Relaxed structures from a DFT study of the aqueous cleavage of the Ga-As bond of Ga(OH)2(H2O)-AsH2 (a cluster model of GaAs) by HBr; 3 further explicit waters, its parts already together

They can include metastable forms and fragments. Learned potentials proposed many of the starting structures.

The reactants' complex (1 As, 1 Br, 1 Ga, 13 H and 6 O atoms, singlet), relaxed in B3LYP-D4 in a continuum of water:
22
pbc="F F F"
O -0.457 1.353 0.717
Ga 0.917 -0.058 1.148
O -0.109 -1.067 2.322
O -1.883 -1.008 -1.161
As 3.089 0.919 1.516
Br -0.942 2.049 -2.415
O 1.69 0.044 -2.552
O 0.652 -1.158 -0.456
O -2.514 -0.204 1.451
H -0.53 1.615 -0.241
H 0.148 -0.928 3.245
H -2.299 -0.771 -0.303
H -0.325 -1.199 -0.715
H 3.222 1.26 0.034
H 3.777 -0.433 1.342
H -1.353 0.999 0.971
H 0.956 0.691 -2.673
H 1.689 -0.493 -3.36
H -1.802 -0.154 -1.636
H 1.117 -0.773 -1.263
H -3.248 -0.035 2.059
H -1.796 -0.65 1.971

The products' complex (1 As, 1 Br, 1 Ga, 13 H and 6 O atoms, singlet), relaxed in B3LYP-D4 in a continuum of water:
22
pbc="F F F"
O -1.016 1.397 0.054
Ga -0.637 0.418 -1.458
O 0.751 1.149 -2.424
O 0.399 0.781 2.268
As -2.583 -2.048 1.184
Br -2.534 -0.151 -2.741
O 0.038 -1.262 -0.743
O 2.048 -0.739 0.712
O 3.118 0.984 -1.115
H -1.172 2.334 -0.137
H 0.832 0.767 -3.311
H 0.764 1.592 2.653
H -0.136 1.081 1.485
H -3.444 -0.807 1.353
H -2.643 -2.435 2.654
H 0.884 -1.109 -0.15
H -3.746 -2.942 0.781
H -0.632 -1.701 -0.165
H 1.575 -0.173 1.374
H 2.531 -0.098 0.129
H 2.271 1.096 -1.624
H 3.332 1.868 -0.781

An intermediate (1 As, 1 Br, 1 Ga, 13 H and 6 O atoms, singlet), relaxed in B3LYP-D4 in a continuum of water:
22
pbc="F F F"
O 2.251 0.874 0.864
Ga -0.267 -1.386 -0.748
O 0.288 -0.984 1.011
O -0.786 0.419 -1.336
As 1.297 -2.313 -2.358
Br -2.414 -2.465 -0.575
O -2.419 1.654 0.29
O 1.396 1.861 -1.508
O -1.509 0.365 2.482
H 1.54 0.189 0.984
H 0.635 -1.773 1.456
H 2.13 1.5 1.595
H -1.434 0.908 -0.73
H 2.468 -1.557 -1.733
H 1.538 -3.548 -1.493
H 0.024 1.012 -1.455
H -2.19 1.206 1.149
H -3.342 1.416 0.112
H 1.804 1.554 -0.655
H 1.98 1.526 -2.206
H -0.85 -0.194 1.986
H -2.138 -0.265 2.866

An intermediate (1 As, 1 Br, 1 Ga, 13 H and 6 O atoms, singlet), relaxed in B3LYP-D4 in a continuum of water:
22
pbc="F F F"
O 1.411 -1.238 2.701
Ga -1.159 -0.83 -0.173
O -0.955 0.896 0.485
O 0.468 -1.663 0.126
As -1.566 -0.667 -2.617
Br -2.958 -1.97 0.879
O 1.087 2.195 -0.785
O 2.278 -0.264 -1.474
O -0.055 1.147 3.04
H 0.953 -0.396 2.915
H -1.759 1.425 0.368
H -1.313 -1.923 -3.391
H 0.448 -2.605 -0.106
H -0.713 0.353 -3.305
H -2.961 -0.288 -3.008
H 1.102 -1.437 1.787
H 0.341 1.764 -0.296
H 1.596 2.661 -0.105
H 1.691 -0.831 -0.924
H 1.948 0.642 -1.284
H -0.399 1.098 2.111
H 0.514 1.931 3.054

A reactant or product on its own (1 Br, 1 Ga, 4 H and 3 O atoms, singlet), relaxed in B3LYP-D4 in a continuum of water:
9
pbc="F F F"
O -1.234 -0.851 -1.355
Ga 0.173 -0.42 -0.277
O 0.435 -1.713 0.981
O -0.571 1.106 0.813
Br 2.096 0.464 -1.32
H -1.301 -0.277 -2.132
H 1.291 -1.634 1.427
H -0.872 1.891 0.319
H -0.017 1.435 1.545
